Relaxed structures: Cu6Sn5 with Au on 4 of 12 Cu sites and Zn on 5 of 10 Sn sites

The cell and atoms relaxed within their starting symmetry. The learned potential PET-MAD chose the sites of any additives.

The crystal (Au4Cu8Sn5Zn5), relaxed in r2SCAN:
22
Lattice="6.6623 0.131 0.019 2.7374 5.9454 0.1394 1.3103 1.039 9.6428" pbc="T T T"
Sn 5.193 4.572 0.458
Cu 1.998 1.225 1.158
Sn 8.172 3.914 1.532
Au 3.986 2.538 2.304
Zn 6.402 1.589 2.52
Cu 3.714 5.273 2.588
Cu 5.958 4.042 3.014
Zn 2.902 0.522 3.54
Au 8.084 5.283 3.931
Zn 3.991 3.968 4.657
Cu 7.3 0.7 4.805
Zn 6.802 3.406 5.264
Au 2.581 1.983 5.692
Sn 7.611 6.425 6.337
Cu 4.785 3.128 6.812
Cu 6.99 1.835 7.148
Zn 4.447 5.561 7.168
Cu 6.687 4.411 7.761
Sn 2.521 3.165 8.229
Cu 8.721 5.812 8.667
Sn 5.537 2.499 9.339
Au 4.083 6.938 9.71
